Relaxed point defects in Ba3NaN (P63/mmc)

Each is one defect in a periodic cell, named by the atoms that it adds and removes. Nearby atoms may have rearranged, and its site needn't be the most stable one. Unless it was free, the lattice is the bulk crystal's, which may come from another functional.

One N vacancy (Ba36N11Na12, net moment 1.2 μB), relaxed in r2SCAN+rVV10:
59
Lattice="0 0 13.8353 12.683 7.3226 0 -12.683 7.3226 0" pbc="T T T"
N -4.228 7.323 0
N 4.228 7.323 0
Na 0 4.812 1.691
Na -8.516 4.917 1.691
Na 8.516 4.917 1.691
Ba -4.252 5.231 1.73
Ba 4.252 5.231 1.73
Ba -2.404 8.347 1.73
Ba 2.404 8.347 1.73
Ba -6.027 8.39 1.73
Ba 6.027 8.39 1.73
Ba -1.966 1.135 1.967
Ba 1.966 1.135 1.967
Ba 0 12.375 1.967
N 0 0 3.369
N -4.228 7.323 3.457
N 4.228 7.323 3.457
Ba 0 2.126 5.227
Na -4.206 2.428 5.224
Na 4.206 2.428 5.224
Ba -10.842 6.259 5.227
Ba -6.045 6.275 5.185
Ba -2.412 6.273 5.185
Ba 2.412 6.273 5.185
Ba 6.045 6.275 5.185
Ba 10.842 6.259 5.227
Ba -4.226 9.42 5.185
Ba 4.226 9.42 5.185
Na 0 9.789 5.224
N 0 0 6.918
N -4.228 7.323 6.918
N 4.228 7.323 6.918
Ba -1.842 1.063 8.608
Ba 1.842 1.063 8.608
Na -8.477 4.894 8.612
Na 0 4.857 8.612
Na 8.477 4.894 8.612
Ba -4.226 5.225 8.65
Ba 4.226 5.225 8.65
Ba -6.045 8.37 8.65
Ba -2.412 8.372 8.65
Ba 2.412 8.372 8.65
Ba 6.045 8.37 8.65
Ba 0 12.519 8.608
N -4.228 7.323 10.378
N 4.228 7.323 10.378
N 0 0 10.466
Ba 0 2.27 11.868
Ba -10.717 6.188 11.868
Ba 10.717 6.188 11.868
Na -4.167 2.406 12.145
Na 4.167 2.406 12.145
Ba -6.027 6.256 12.105
Ba -2.404 6.298 12.105
Ba 2.404 6.298 12.105
Ba 6.027 6.256 12.105
Ba -4.252 9.414 12.105
Ba 4.252 9.414 12.105
Na 0 9.833 12.145
